Relaxed point defects in TaTeCl9 (C2/c)

Each is one defect in a periodic cell, named by the atoms that it adds and removes. Nearby atoms may have rearranged, and its site needn't be the most stable one. Unless it was free, the lattice is the bulk crystal's, which may come from another functional.

Fe in place of one Te atom (Cl72FeTa8Te7, charge -4), loosely relaxed in r2SCAN+rVV10:
88
Lattice="-10.7667 -3.1126 -0.129 0 -12.4505 0 -5.576 0 18.2998" pbc="T T T"
Cl -3.056 -3.838 0.375
Cl -2.921 -10.017 0.484
Cl -9.245 -8.657 0.876
Cl -9.455 -14.809 1.035
Cl -4.633 -6.738 1.077
Cl -4.271 -13.027 1.165
Cl -10.713 -5.525 1.606
Cl -10.737 -11.914 1.75
Cl -5.81 -10.159 2.194
Ta -3.89 -4.899 2.234
Cl -5.879 -3.768 2.229
Ta -3.722 -11.117 2.305
Cl -1.767 -5.965 2.642
Te -9.951 -7.424 2.739
Fe -9.856 -13.6 2.838
Cl -1.569 -11.898 2.933
Cl -7.844 -12.757 3.002
Cl -7.838 -6.487 3.042
Cl -3.001 -3.124 3.706
Cl -3.143 -9.218 3.783
Cl -4.616 -6.071 4.311
Cl -4.529 -12.334 4.365
Cl -9.295 -2.94 4.352
Cl -9.06 -9.269 4.725
Cl -10.663 -12.614 4.919
Cl -10.588 -6.272 5.293
Cl -5.757 -9.543 6.003
Cl -5.711 -3.22 5.953
Te -3.639 -10.515 6.219
Te -3.635 -4.285 6.233
Cl -11.944 -15.296 6.412
Ta -9.726 -14.219 6.434
Cl -7.717 -13.122 6.437
Cl -11.85 -9.091 6.465
Cl -7.683 -6.93 6.721
Ta -9.704 -8.043 6.767
Cl -2.834 -8.687 7.482
Cl -2.807 -2.479 7.475
Cl -8.952 -3.618 7.595
Cl -8.934 -9.833 7.968
Cl -4.386 -11.789 8.073
Cl -4.464 -5.541 8.055
Cl -10.444 -13.093 8.328
Cl -10.466 -6.917 8.611
Cl -5.892 -8.59 9.541
Cl -5.909 -2.361 9.468
Cl -11.883 -3.747 10.139
Cl -7.5 -11.934 10.231
Cl -11.909 -9.983 10.227
Cl -7.472 -5.709 10.264
Cl -13.576 -13.063 10.619
Cl -13.579 -6.819 10.642
Ta -6.645 -1.294 11.348
Ta -6.628 -7.508 11.422
Cl -8.646 -8.628 11.507
Cl -8.668 -2.401 11.451
Cl -4.553 -12.662 11.69
Cl -4.518 -6.423 11.716
Te -12.742 -5.031 11.92
Te -12.764 -11.314 11.965
Cl -10.65 -6.198 12.132
Cl -10.678 -12.48 12.155
Cl -5.682 -9.291 12.844
Cl -5.739 -3.076 12.807
Cl -7.315 -12.558 13.483
Cl -7.285 -6.353 13.524
Cl -11.753 -9.578 13.93
Cl -11.744 -3.266 13.887
Cl -13.333 -6.21 14.49
Cl -13.343 -12.495 14.577
Cl -8.453 -2.947 15.115
Cl -8.397 -9.277 15.178
Te -6.376 -1.915 15.364
Te -6.343 -8.218 15.496
Cl -14.614 -3.364 15.507
Cl -14.598 -9.654 15.636
Cl -10.426 -11.837 16.028
Ta -12.454 -10.752 16.036
Cl -10.464 -5.535 15.972
Ta -12.48 -4.421 15.953
Cl -5.555 -3.706 16.652
Cl -5.503 -9.877 16.9
Cl -11.722 -8.871 17.141
Cl -11.766 -2.592 17.135
Cl -7.179 -6.869 17.223
Cl -7.105 -0.621 17.178
Cl -13.3 -5.49 17.803
Cl -13.238 -11.786 17.89

Fe in place of one Te atom (Cl72FeTa8Te7, charge -1, atomic moments summing to 4.6 μB), relaxed in r2SCAN+rVV10:
88
Lattice="-10.7667 -3.1126 -0.129 0 -12.4505 0 -5.576 0 18.2998" pbc="T T T"
Cl -3.025 -9.967 0.435
Cl -3.111 -3.712 0.414
Cl -9.21 -8.697 0.924
Cl -9.022 -2.571 0.879
Cl -4.635 -6.666 0.999
Cl -4.671 -12.866 1.07
Cl -10.75 -5.614 1.582
Cl -10.708 -12.137 2.031
Ta -3.888 -4.887 2.214
Ta -3.792 -11.117 2.256
Cl -5.785 -9.93 2.306
Cl -5.882 -3.771 2.278
Cl -1.742 -5.953 2.505
Fe -9.285 -13.675 2.559
Cl -1.747 -12.201 2.551
Te -9.922 -7.439 2.765
Cl -7.468 -12.707 3.14
Cl -7.841 -6.46 3.062
Cl -2.995 -3.172 3.743
Cl -2.934 -9.368 3.772
Cl -4.561 -6.156 4.229
Cl -4.486 -12.31 4.346
Cl -9.528 -2.68 4.405
Cl -9.023 -9.239 4.783
Cl -10.565 -6.255 5.316
Cl -10.701 -12.26 5.536
Cl -5.762 -9.447 5.94
Cl -5.788 -3.364 5.943
Te -3.708 -4.333 6.245
Te -3.694 -10.473 6.254
Cl -11.87 -9.044 6.46
Cl -12.003 -15.155 6.571
Cl -7.711 -13.158 6.636
Ta -9.823 -14.046 6.697
Ta -9.709 -8.012 6.798
Cl -7.707 -6.894 6.817
Cl -2.859 -2.501 7.414
Cl -9.032 -3.631 7.508
Cl -2.89 -8.696 7.577
Cl -8.985 -9.824 7.99
Cl -4.506 -11.771 8.059
Cl -4.414 -5.556 8.126
Cl -10.514 -6.907 8.632
Cl -10.365 -13.21 8.749
Cl -5.928 -2.515 9.506
Cl -5.929 -8.687 9.562
Cl -11.959 -3.828 10.047
Cl -11.955 -10.059 10.134
Cl -7.411 -12.025 10.18
Cl -7.465 -5.793 10.308
Cl -13.556 -6.879 10.643
Cl -13.54 -13.125 10.693
Ta -6.681 -1.398 11.339
Ta -6.665 -7.618 11.432
Cl -8.694 -2.493 11.389
Cl -8.663 -8.746 11.504
Cl -4.521 -6.527 11.707
Cl -4.528 -0.346 11.663
Te -12.729 -11.324 11.944
Te -12.711 -5.079 11.877
Cl -10.652 -6.094 12.205
Cl -10.669 -12.334 12.285
Cl -5.799 -3.128 12.832
Cl -5.71 -9.359 12.852
Cl -7.35 -12.594 13.388
Cl -7.297 -6.435 13.525
Cl -11.836 -3.228 13.815
Cl -11.826 -9.465 13.856
Cl -13.393 -6.203 14.451
Cl -13.4 -12.403 14.566
Cl -8.529 -2.932 15.108
Cl -8.346 -9.328 15.209
Te -6.462 -1.919 15.4
Te -6.326 -8.229 15.522
Cl -14.656 -3.381 15.528
Cl -14.605 -9.559 15.651
Cl -10.467 -11.755 15.904
Cl -10.497 -5.52 15.862
Ta -12.515 -4.421 15.907
Ta -12.463 -10.628 15.984
Cl -5.63 -3.684 16.684
Cl -5.47 -9.879 16.92
Cl -11.663 -8.777 17.045
Cl -11.762 -2.588 17.025
Cl -7.155 -6.873 17.226
Cl -7.198 -0.601 17.182
Cl -13.272 -5.516 17.745
Cl -13.186 -11.656 17.865

Fe in place of one Te atom (Cl72FeTa8Te7, charge +1, atomic moments summing to 2.9 μB), loosely relaxed in r2SCAN+rVV10:
88
Lattice="-10.7667 -3.1126 -0.129 0 -12.4505 0 -5.576 0 18.2998" pbc="T T T"
Cl -3.085 -3.934 0.363
Cl -3.269 -10.129 0.519
Cl -9.194 -8.75 1.019
Cl -4.628 -13.115 1.141
Cl -9.228 -14.593 1.194
Cl -4.642 -6.824 1.159
Cl -10.718 -5.622 1.452
Cl -10.922 -12.037 1.803
Ta -3.845 -4.978 2.24
Ta -3.777 -11.398 2.342
Cl -5.836 -3.838 2.278
Cl -6.027 -10.29 2.408
Cl -1.705 -6.066 2.573
Cl -1.669 -12.216 2.678
Te -9.938 -7.393 2.769
Fe -9.628 -13.333 2.857
Cl -7.809 -12.131 2.885
Cl -7.865 -6.403 3.076
Cl -2.884 -3.211 3.645
Cl -3.259 -9.442 3.727
Cl -9.006 -2.625 4.232
Cl -4.556 -12.52 4.359
Cl -4.509 -6.117 4.356
Cl -10.581 -12.507 4.823
Cl -9.049 -9.188 4.775
Cl -10.548 -6.19 5.37
Cl -5.646 -3.199 5.909
Cl -5.88 -9.712 6.051
Cl -11.721 -15.254 6.155
Te -3.762 -10.56 6.333
Te -3.602 -4.248 6.269
Cl -7.743 -12.931 6.448
Cl -11.836 -8.999 6.536
Ta -9.674 -14.148 6.572
Ta -9.677 -7.935 6.844
Cl -7.639 -6.888 6.79
Cl -2.908 -8.663 7.377
Cl -8.774 -3.523 7.514
Cl -2.765 -2.442 7.505
Cl -8.957 -9.767 8.004
Cl -4.395 -5.481 8.091
Cl -4.316 -11.767 8.249
Cl -10.495 -13.028 8.332
Cl -10.419 -6.815 8.676
Cl -5.88 -2.47 9.496
Cl -5.914 -8.653 9.561
Cl -7.419 -11.998 10.126
Cl -11.948 -10.001 10.121
Cl -11.909 -3.779 10.067
Cl -7.416 -5.755 10.375
Cl -13.515 -13.061 10.615
Cl -13.505 -6.835 10.717
Cl -8.693 -2.46 11.314
Ta -6.679 -1.353 11.325
Cl -8.643 -8.709 11.532
Ta -6.628 -7.616 11.462
Cl -4.485 -6.519 11.734
Cl -4.529 -0.307 11.656
Te -12.711 -11.292 11.921
Te -12.668 -5.022 11.926
Cl -10.65 -12.309 12.223
Cl -10.603 -6.01 12.262
Cl -5.683 -9.368 12.838
Cl -5.824 -3.104 12.81
Cl -7.366 -12.573 13.347
Cl -7.244 -6.447 13.59
Cl -11.826 -9.457 13.881
Cl -11.832 -3.182 13.918
Cl -13.392 -6.161 14.437
Cl -13.403 -12.409 14.519
Cl -8.531 -2.928 15.071
Cl -8.357 -9.349 15.209
Te -6.461 -1.929 15.36
Te -6.338 -8.25 15.516
Cl -14.664 -3.386 15.628
Cl -14.614 -9.602 15.692
Cl -10.466 -11.803 15.881
Ta -12.458 -10.662 15.946
Cl -10.506 -5.538 15.91
Ta -12.511 -4.428 15.951
Cl -5.605 -3.721 16.577
Cl -5.533 -9.918 16.964
Cl -11.674 -8.843 17.089
Cl -11.779 -2.62 17.138
Cl -7.168 -6.878 17.209
Cl -7.197 -0.664 17.2
Cl -13.188 -11.76 17.813
Cl -13.279 -5.57 17.77

Fe in place of one Te atom (Cl72FeTa8Te7, charge +3, atomic moments summing to 4.5 μB), relaxed in r2SCAN+rVV10:
88
Lattice="-10.7667 -3.1126 -0.129 0 -12.4505 0 -5.576 0 18.2998" pbc="T T T"
Cl -3.023 -3.847 0.397
Cl -3.177 -9.923 0.467
Cl -9.65 -14.718 0.964
Cl -9.297 -8.728 0.985
Cl -4.23 -12.989 1.122
Cl -4.567 -6.716 1.178
Cl -10.777 -5.587 1.586
Cl -11.169 -11.994 1.688
Cl -6.089 -10.27 2.183
Cl -5.871 -3.711 2.203
Ta -3.959 -11.039 2.294
Ta -3.887 -4.822 2.269
Fe -10.2 -13.581 2.684
Cl -1.704 -5.92 2.721
Cl -8.325 -12.574 2.802
Cl -1.535 -11.794 2.827
Te -9.956 -7.412 2.811
Cl -7.86 -6.46 3.078
Cl -3.365 -9.203 3.734
Cl -2.94 -3.071 3.661
Cl -9.414 -2.854 4.09
Cl -4.459 -12.369 4.272
Cl -4.606 -5.953 4.348
Cl -9.131 -9.261 4.703
Cl -10.892 -12.652 4.761
Cl -10.604 -6.267 5.318
Cl -5.592 -3.026 5.974
Cl -7.885 -13.026 6.079
Cl -5.881 -9.69 6.089
Te -3.739 -10.493 6.322
Te -3.612 -4.183 6.299
Cl -11.872 -2.917 6.316
Ta -9.793 -14.254 6.412
Cl -11.846 -9.042 6.577
Cl -7.677 -6.937 6.683
Ta -9.693 -8.015 6.829
Cl -8.777 -3.59 7.323
Cl -2.933 -8.645 7.482
Cl -2.72 -2.493 7.64
Cl -8.895 -9.838 7.938
Cl -4.466 -5.483 8.044
Cl -10.428 -13.064 8.218
Cl -4.287 -11.798 8.178
Cl -10.37 -6.867 8.664
Cl -5.84 -2.533 9.596
Cl -5.823 -8.757 9.706
Cl -11.845 -10.065 10.119
Cl -11.817 -3.872 10.15
Cl -7.419 -12.007 10.31
Cl -7.406 -5.787 10.435
Cl -13.379 -13.147 10.648
Cl -13.444 -6.938 10.703
Ta -6.568 -1.36 11.375
Ta -6.549 -7.595 11.493
Cl -8.545 -2.496 11.554
Cl -8.52 -8.74 11.684
Cl -4.458 -0.304 11.688
Cl -4.445 -6.529 11.808
Te -12.58 -11.359 11.909
Te -12.608 -5.148 11.937
Cl -10.515 -12.324 12.271
Cl -10.571 -6.162 12.325
Cl -5.635 -3.067 12.988
Cl -5.604 -9.293 13.099
Cl -7.179 -12.57 13.554
Cl -7.171 -6.353 13.675
Cl -11.804 -9.5 13.929
Cl -11.81 -3.296 13.94
Cl -13.251 -12.507 14.537
Cl -13.301 -6.286 14.56
Cl -8.443 -2.943 15.092
Cl -8.39 -9.196 15.232
Te -6.38 -1.924 15.366
Cl -14.722 -9.743 15.505
Te -6.344 -8.137 15.482
Cl -14.766 -3.52 15.462
Cl -10.389 -11.718 16.045
Ta -12.43 -10.736 15.959
Ta -12.474 -4.512 15.982
Cl -10.44 -5.494 16.087
Cl -5.505 -3.7 16.591
Cl -5.444 -9.904 16.715
Cl -11.933 -8.811 17.094
Cl -12.004 -2.566 17.088
Cl -7.105 -0.639 17.173
Cl -7.069 -6.846 17.286
Cl -13.273 -11.779 17.796
Cl -13.329 -5.522 17.826
